Computed properties of AgCdGaSe3 (Cc)

This crystal was derived from AgCdGaTe3 (Cm; itself a constructed crystal) by rearranging the Ag and Cd atoms into a pattern of space group Cc, then replacing Te by Se.

We optimised the atoms and lattice with plane-wave HSE06 in VASP, keeping the symmetry. For comparison we relaxed it with r2SCAN (VASP) and the machine-learned potential PET-OMat-S.

Computing times, on virtual CPUs of a shared Intel Xeon server
Method | k-points | One run
HSE06 (VASP) | 2×2×2 | 6.3 min on 12 CPUs
r2SCAN (VASP) | 5×5×4 | 3.1 min on 8 CPUs
mTASK (VASP) | 5×5×4 | 4.5 min on 4 CPUs
PET-OMat-S | n/a | under 1 s on 1 CPU
One run is the wall time to compute the 12-atom cell from scratch, at fixed geometry with those k-points, plus any analysis of its bands, orbitals and charges, which differs between methods. Semilocal runs correct the energies, forces and stresses of HSE06 (VASP) for a coarse k-mesh, and a single run's time leaves them out.

The HSE06 k-mesh is coarse, which can put its gap about 0.05 eV off.

The crystal is monoclinic, Cc (No. 9), with a = 7.378 Å, b = 12.577 Å, c = 7.378 Å, β = 112.1°. Its sites are Ga 4a (0.076, 0.2506, 0.012); Ag 4a (0.079, 0.0866, 0.508); Cd 4a (0.094, 0.5883, 0.002); Se 4a (0.443, 0.2489, 0.145), 4a (0.467, 0.0892, 0.615), 4a (0.475, 0.5936, 0.124). Cd has 4 Se at 2.61 to 2.71 Å; Ga has 4 Se at 2.37 to 2.51 Å; Ag has 4 Se at 2.64 to 2.67 Å.

Property | Method and value
Band gap (eV) | HSE06 gives 0.99, r2SCAN gives 0.39
Formation energy (eV/atom) | HSE06 gives −0.618, r2SCAN gives −0.586, PET-OMat-S gives −0.490
Volume per atom (Å³) | HSE06 gives 26.43, r2SCAN gives 26.24, PET-OMat-S gives 27.22
Bulk modulus (GPa) | PET-OMat-S gives 46
Harmonic-mean electron mass (m_e) | r2SCAN gives 0.076

In HSE06 the valence edge is mainly Se p and Ag d; the conduction edge is mainly Se s and Ga s. Local-orbital LDA in the program GPAW disagrees on the band gap, giving 0.00 eV. PBEsol in the program VASP disagrees on the band gap, giving 0.00 eV.

At 0 K, PET-OMat-S finds no imaginary vibration at the zone centre.